Relaxed crystal structures

Sr2CuFeSn2O6 (Pnc2), relaxed in r2SCAN+U:
{"group": "Pnc2", "cell": {"a": 11.937, "b": 5.567, "c": 5.486}, "sites": [["Sr", "4c", 0.3544, -0.0006, 0], ["Sn", "4c", 0.1466, 0.0125, 0.4868], ["Cu", "2a", 0, 0, 0.0641], ["Fe", "2b", 0.5, 0, 0.4982], ["O", "4c", 0.1459, 0.1233, 0.1023], ["O", "4c", 0.318, -0.0083, 0.4976], ["O", "4c", 0.498, 0.2497, 0.2475]]}

Sr2AgPb2FeO6 (Pnc2), relaxed in r2SCAN+U:
{"group": "Pnc2", "cell": {"a": 12.637, "b": 5.573, "c": 5.48}, "sites": [["Sr", "4c", 0.3627, -0.0026, 0], ["Pb", "4c", 0.1582, 0.0127, 0.4836], ["Ag", "2a", 0, 0, 0.019], ["Fe", "2b", 0.5, 0, 0.4997], ["O", "4c", 0.1624, 0.0865, 0.0582], ["O", "4c", 0.3281, -0.0164, 0.5014], ["O", "4c", 0.4965, 0.2497, 0.2493]]}

Ca2Pb2CuFeO6 (Pnc2), relaxed in r2SCAN+U:
{"group": "Pnc2", "cell": {"a": 11.729, "b": 5.557, "c": 5.37}, "sites": [["Ca", "4c", 0.3621, -0.0174, 0], ["Pb", "4c", 0.1462, 0.0069, 0.4911], ["Cu", "2a", 0, 0, 0.0119], ["Fe", "2b", 0.5, 0, 0.5016], ["O", "4c", 0.1549, 0.0763, 0.0259], ["O", "4c", 0.3245, -0.0632, 0.5065], ["O", "4c", 0.4816, 0.2494, 0.2514]]}

Ba2Pb2CuFeO6 (Pnc2), relaxed in r2SCAN+U:
{"group": "Pnc2", "cell": {"a": 12.51, "b": 5.725, "c": 5.672}, "sites": [["Ba", "4c", 0.3524, 0.0008, 0], ["Pb", "4c", 0.1477, 0.0132, 0.4971], ["Cu", "2a", 0, 0, 0.0674], ["Fe", "2b", 0.5, 0, 0.4983], ["O", "4c", 0.1384, 0.1, 0.0903], ["O", "4c", 0.3229, 0.0016, 0.4976], ["O", "4c", 0.5, 0.2496, 0.2472]]}

Sr2Pb2CuFeO6 (Pnc2), relaxed in HSE06:
{"group": "Pnc2", "cell": {"a": 12.231, "b": 5.566, "c": 5.489}, "sites": [["Sr", "4c", 0.3587, -0.0008, 0], ["Pb", "4c", 0.1479, 0.0143, 0.4851], ["Cu", "2a", 0, 0, 0.0292], ["Fe", "2b", 0.5, 0, 0.4988], ["O", "4c", 0.147, 0.0814, 0.0513], ["O", "4c", 0.3231, -0.0086, 0.4984], ["O", "4c", 0.4981, 0.25, 0.2486]]}
